Relaxed structures from a DFT study of C2H6 adsorbed on bare β-Ga2O3(010)

They can include metastable forms and reference structures, such as a clean host or a free molecule. Learned potentials proposed many of the starting structures, and made any amorphous part.

A slab (C2Ga48H6O72), relaxed in r2SCAN+rVV10 with the first 40 atoms held:
128
Lattice="11.595 0 0 -2.9132 11.8541 0 0 0 29" pbc="T T F"
O 1.456 0.069 5.014
O 7.253 0.069 5.014
O 1.499 3.641 5.036
O 7.296 3.641 5.036
O 4.134 3.983 5
O 9.931 3.983 5
O -1.263 7.878 5.001
O 4.535 7.878 5.001
O 1.372 8.219 5.035
O 7.17 8.219 5.035
O 1.415 11.791 5.014
O 7.213 11.791 5.014
Ga 1.415 1.8 5.404
Ga 7.213 1.8 5.404
Ga -0.049 4.481 5.366
Ga 5.748 4.481 5.366
Ga 2.92 7.38 5.366
Ga 8.718 7.38 5.366
Ga 1.456 10.06 5.404
Ga 7.253 10.06 5.404
Ga 4.34 0.983 6.488
Ga 10.137 0.983 6.488
Ga 3.006 4.064 6.47
Ga 8.803 4.064 6.47
Ga -0.135 7.796 6.471
Ga 5.663 7.796 6.471
Ga -1.469 10.877 6.488
Ga 4.329 10.877 6.488
O 0.099 5.854 6.574
O 5.896 5.854 6.574
O 2.772 6.006 6.574
O 8.57 6.006 6.574
O 0.068 2.008 6.723
O 5.866 2.008 6.723
O 2.818 2.07 6.684
O 8.616 2.07 6.684
O 0.053 9.79 6.684
O 5.85 9.79 6.684
O 2.803 9.852 6.723
O 8.6 9.852 6.723
O 4.292 0.013 8.099
O 7.291 0.002 8.088
O 10.088 0.003 8.088
O 1.563 3.877 8.124
O 7.355 3.877 8.13
O 4.187 4.073 8.055
O 9.982 4.069 8.058
O -1.317 7.787 8.055
O 4.484 7.791 8.059
O 1.308 7.983 8.123
O 7.111 7.982 8.13
O -1.421 11.847 8.1
Ga 1.329 1.901 8.243
Ga 7.12 1.907 8.248
Ga 0.008 4.915 8.191
Ga 5.805 4.925 8.196
Ga 2.863 6.945 8.191
Ga 8.661 6.935 8.196
Ga 1.542 9.959 8.243
Ga 7.346 9.952 8.248
Ga 3.003 4.031 9.543
Ga -0.132 7.829 9.543
Ga 4.317 1.016 9.623
Ga 10.117 1.01 9.599
Ga 8.801 4.015 9.551
Ga 5.664 7.844 9.551
Ga -1.446 10.844 9.624
Ga 4.348 10.85 9.599
O 0.139 1.867 9.734
O 5.94 1.858 9.743
O 2.764 2.059 9.671
O 8.566 2.054 9.668
O 0.037 5.922 9.703
O 2.833 5.938 9.703
O 5.839 5.939 9.706
O 8.625 5.92 9.706
O 0.106 9.802 9.671
O 5.899 9.806 9.668
O 2.731 9.993 9.734
O 8.526 10.002 9.744
O 1.505 3.869 11.113
O 4.261 3.947 11.052
O 7.297 3.855 11.122
O 10.058 3.918 11.082
O -1.392 7.911 11.051
O 4.408 7.942 11.082
O 1.365 7.991 11.112
O 7.168 8.005 11.122
O 4.224 0.061 11.232
O 10.027 0.08 11.223
O -1.354 11.8 11.232
O 4.439 11.78 11.223
Ga 1.325 1.886 11.314
Ga 7.088 1.867 11.342
Ga -0.015 4.955 11.31
Ga 5.786 4.957 11.304
Ga 2.885 6.905 11.31
Ga 8.678 6.902 11.304
Ga 1.545 9.975 11.314
Ga 7.378 9.993 11.342
Ga 10.168 1.468 12.413
Ga 2.929 4.131 12.374
Ga 8.702 4.132 12.392
Ga -0.06 7.73 12.373
Ga 5.762 7.727 12.392
Ga 4.296 10.392 12.413
Ga 4.357 1.36 12.521
Ga -1.488 10.504 12.524
O 2.833 2.299 12.741
O 0.035 9.561 12.739
O 0.196 1.933 12.798
O 5.969 1.931 12.813
O 8.621 2.296 12.774
O 2.875 5.858 12.783
O 8.666 5.862 12.784
O -0.005 6.003 12.784
O 5.798 5.997 12.784
O 5.843 9.564 12.774
O 2.674 9.925 12.797
O 8.495 9.931 12.815
H 1.649 0.419 13.987
H 1.201 11.433 13.978
C 3.641 0.09 14.835
C -0.783 11.762 14.839
H 3.909 1.149 14.896
H -1.052 10.703 14.904
H 1.663 0.388 15.701
H 1.2 11.466 15.694

A slab (C2Ga48H6O72), relaxed in r2SCAN+rVV10 with the first 40 atoms held:
128
Lattice="11.595 0 0 -2.9132 11.8541 0 0 0 29" pbc="T T F"
O 1.456 0.069 5.014
O 7.253 0.069 5.014
O 1.499 3.641 5.036
O 7.296 3.641 5.036
O 4.134 3.983 5
O 9.931 3.983 5
O -1.263 7.878 5.001
O 4.535 7.878 5.001
O 1.372 8.219 5.035
O 7.17 8.219 5.035
O 1.415 11.791 5.014
O 7.213 11.791 5.014
Ga 1.415 1.8 5.404
Ga 7.213 1.8 5.404
Ga -0.049 4.481 5.366
Ga 5.748 4.481 5.366
Ga 2.92 7.38 5.366
Ga 8.718 7.38 5.366
Ga 1.456 10.06 5.404
Ga 7.253 10.06 5.404
Ga 4.34 0.983 6.488
Ga 10.137 0.983 6.488
Ga 3.006 4.064 6.47
Ga 8.803 4.064 6.47
Ga -0.135 7.796 6.471
Ga 5.663 7.796 6.471
Ga -1.469 10.877 6.488
Ga 4.329 10.877 6.488
O 0.099 5.854 6.574
O 5.896 5.854 6.574
O 2.772 6.006 6.574
O 8.57 6.006 6.574
O 0.068 2.008 6.723
O 5.866 2.008 6.723
O 2.818 2.07 6.684
O 8.616 2.07 6.684
O 0.053 9.79 6.684
O 5.85 9.79 6.684
O 2.803 9.852 6.723
O 8.6 9.852 6.723
O 4.293 0.013 8.102
O 7.293 0 8.089
O 10.088 0.004 8.089
O 1.558 3.877 8.127
O 7.356 3.879 8.127
O 4.183 4.072 8.055
O 9.981 4.071 8.06
O -1.315 7.789 8.061
O 4.484 7.792 8.059
O 1.307 7.983 8.124
O 7.109 7.983 8.129
O -1.419 11.851 8.089
Ga 1.328 1.905 8.247
Ga 7.123 1.907 8.244
Ga 0.005 4.92 8.195
Ga 5.802 4.92 8.194
Ga 2.863 6.946 8.191
Ga 8.661 6.938 8.195
Ga 1.543 9.959 8.24
Ga 7.343 9.953 8.244
Ga 2.999 4.027 9.546
Ga 4.319 1.014 9.631
Ga 10.118 1.012 9.601
Ga 8.798 4.021 9.553
Ga -0.132 7.829 9.551
Ga 5.665 7.837 9.552
Ga -1.449 10.847 9.603
Ga 4.346 10.852 9.603
O 0.147 1.851 9.742
O 5.942 1.858 9.736
O 2.765 2.051 9.672
O 8.565 2.053 9.666
O 0.03 5.924 9.711
O 2.825 5.936 9.7
O 5.843 5.934 9.703
O 8.636 5.931 9.709
O 0.105 9.8 9.674
O 5.9 9.807 9.676
O 2.735 9.984 9.728
O 8.525 9.998 9.739
O 4.259 3.952 11.044
O 1.509 3.859 11.11
O 7.308 3.864 11.109
O 10.058 3.915 11.079
O -1.391 7.941 11.08
O 4.407 7.93 11.078
O 1.361 7.986 11.115
O 7.16 7.998 11.115
O 4.235 0.05 11.236
O 10.016 0.079 11.222
O -1.352 11.768 11.228
O 4.427 11.779 11.23
Ga 1.333 1.863 11.333
Ga 7.088 1.875 11.33
Ga -0.009 4.94 11.312
Ga 5.787 4.951 11.303
Ga 2.885 6.895 11.309
Ga 8.68 6.909 11.309
Ga 1.553 9.969 11.303
Ga 7.345 9.993 11.325
Ga 10.168 1.462 12.419
Ga 2.934 4.114 12.374
Ga 8.707 4.132 12.391
Ga -0.042 7.715 12.394
Ga 5.758 7.719 12.392
Ga -1.509 10.38 12.418
Ga 4.291 10.39 12.419
Ga 4.359 1.328 12.556
O 2.835 2.281 12.736
O 0.192 1.938 12.797
O 5.957 1.977 12.779
O 8.619 2.295 12.773
O 2.873 5.845 12.781
O 8.671 5.862 12.783
O -0.005 5.987 12.786
O 5.801 5.99 12.783
O 0.037 9.55 12.785
O 5.835 9.557 12.774
O 2.675 9.888 12.784
O 8.467 9.91 12.799
H 1.354 11.523 13.916
H 6.48 0.512 14.819
C 4.351 0.181 14.896
H 4.075 1.242 14.874
C 2.843 11.832 15.438
H 3.092 10.771 15.457
H 0.667 11.543 15.495
H 5.839 0.368 16.453
